Relaxed structures from a DFT study of an O vacancy holding one H in amorphous In-Ga-Zn oxide (In:Ga:Zn = 1:3:6)

They can include metastable forms and reference structures, such as a clean host or a free molecule. Learned potentials proposed many of the starting structures, and made any amorphous part.

A periodic cell (Ga21HIn7O83Zn42, charge +1), relaxed in HSE06:
154
Lattice="12.4301 0 0 0 12.4301 0 0 0 12.4301" pbc="T T T"
Ga 8.184 9.542 0.059
O 0.586 4.317 0.275
Ga 3.679 8.782 0.316
Zn 5.659 11.469 0.288
Zn 3.397 1.516 0.431
Zn 6.261 6.861 0.413
Zn 5.208 4.117 0.909
O 3.554 5.214 0.866
O 7.569 11.078 0.919
O 5.086 9.771 0.956
Zn 11.433 3.423 1.209
O 9.431 8.949 1.224
Ga 8.817 12.404 1.19
Zn 11.338 8.612 1.326
O 4.505 0.223 1.359
Ga 2.01 4.353 1.391
O 11.535 6.602 1.496
Zn 9.616 5.894 1.7
O 0.671 9.919 1.74
O 2.582 2.67 1.812
O 2.801 8.146 1.779
O 10.588 12.104 1.902
O 9.711 3.926 2.074
O 7.895 1.203 2.151
O 5.758 6.364 2.159
Zn 5.988 1.087 2.266
O 5.814 3.066 2.417
Zn 7.932 3.145 2.595
Zn 0.077 11.607 2.621
In 3.663 6.463 2.744
O 1.692 0.224 2.845
Zn 5.23 9.495 2.828
O 12.323 2.929 2.908
O 1.706 5.434 2.862
Zn 3.552 12.138 3.034
Ga 1.421 1.986 3.123
Zn 0.208 6.813 3.058
Ga 1.936 9.292 3.09
O 8.514 6.693 3.217
In 9.029 8.808 3.228
O 11.053 8.309 3.514
Ga 6.477 7.195 3.626
O 7.01 8.998 3.551
O 3.505 10.284 3.619
Zn 10.593 3.253 3.722
Zn 10.102 12.395 3.828
O 4.968 0.764 4.043
O 4.625 7.851 4.007
O 1.497 7.793 4.149
In 4.66 2.93 4.199
O 0.754 10.413 4.252
O 7.631 3.868 4.377
O 4.058 4.925 4.384
O 9.682 1.732 4.522
O 9.581 10.554 4.54
O 11.974 0.356 4.564
O 2.424 2.627 4.591
Zn 2.097 4.552 4.563
In 8.606 5.567 5.007
H 6.214 11.097 5.016
O 10.492 4.598 5.14
In 11.492 9.5 5.1
O 6.645 6.494 5.343
Zn 4.013 9.271 5.258
Ga 0.865 11.851 5.398
Zn 8.051 2.403 5.46
Zn 7.867 10.925 5.475
Ga 5.715 0.374 5.745
Zn 11.02 1.424 5.88
O 0.916 5.167 5.907
Zn 4.913 5.799 5.922
Zn 1.454 7.031 5.936
O 7.59 0.476 5.985
O 5.362 2.26 6.121
O 2.102 0.317 6.323
Ga 11.802 4.383 6.358
Zn 2.016 2.229 6.495
O 8.95 7.037 6.481
O 12.162 8.046 6.533
Zn 7.128 7.971 6.604
O 5.306 8.813 6.66
O 12.238 10.874 6.703
O 2.679 9.691 6.759
O 12.257 2.621 6.873
O 3.228 6.447 6.861
O 7.798 9.812 7.133
O 5.038 11.957 7.273
O 10.174 0.489 7.355
O 8.248 2.727 7.379
Zn 3.103 11.547 7.431
Zn 0.926 9.417 7.52
O 3.119 3.424 7.558
O 5.575 4.88 7.611
In 10.639 7.13 7.577
Zn 3.819 8.16 7.645
Ga 8.389 0.909 7.677
Ga 5.022 3.13 7.7
Zn 5.946 10.273 7.783
O 11.062 5.09 7.945
Ga 11.327 11.721 8.119
Ga 2.84 5.168 8.21
Zn 9.178 3.845 8.576
Ga 11.899 2.141 8.709
Zn 6.732 5.843 8.729
O 1.271 6.108 8.724
O 10.478 10.402 8.934
O 7.471 12.407 8.891
O 0.081 0.439 8.973
O 6.825 7.737 8.975
In 8.6 9.41 8.972
Zn 5.305 0.043 9.263
O 5.219 2.175 9.306
O 0.615 8.953 9.307
O 10.279 2.538 9.422
Ga 12.332 5.061 9.391
O 9.955 7.843 9.38
O 3.332 8.221 9.423
O 3.169 11.866 9.363
O 0.564 3.376 9.548
O 8.28 5.157 9.666
O 5.485 10.08 9.746
O 3.55 4.846 9.882
Ga 1.669 7.598 9.894
Zn 3.475 10.084 10.007
Zn 11.326 9.213 10.185
Zn 1.596 0.127 10.311
Zn 3.554 2.997 10.365
Ga 5.917 8.425 10.465
O 11.485 5.872 10.714
Zn 9.658 6.454 10.694
Zn 8.007 12.036 10.685
O 8.529 10.203 10.823
Ga 6.153 2.042 11.022
O 6.111 0.202 11.177
O 2.284 1.762 11.22
Zn 9.696 2.149 11.201
O 7.808 2.804 11.303
Zn 0.668 2.81 11.443
Ga 7.762 4.649 11.436
Zn 3.536 5.974 11.444
O 1.785 6.913 11.552
O 4.657 7.61 11.658
O 7.185 8.171 11.828
O 2.625 9.903 11.764
O 0.467 11.789 11.752
O 9.391 0.333 11.887
O 6.115 5.143 11.922
O 11.958 8.945 11.934
O 4.766 2.692 11.993
O 11.41 2.143 12.184
O 8.952 5.715 12.307
Zn 0.119 6.272 12.285
Ga 0.895 10.105 12.31
Zn 11.353 0.198 12.415
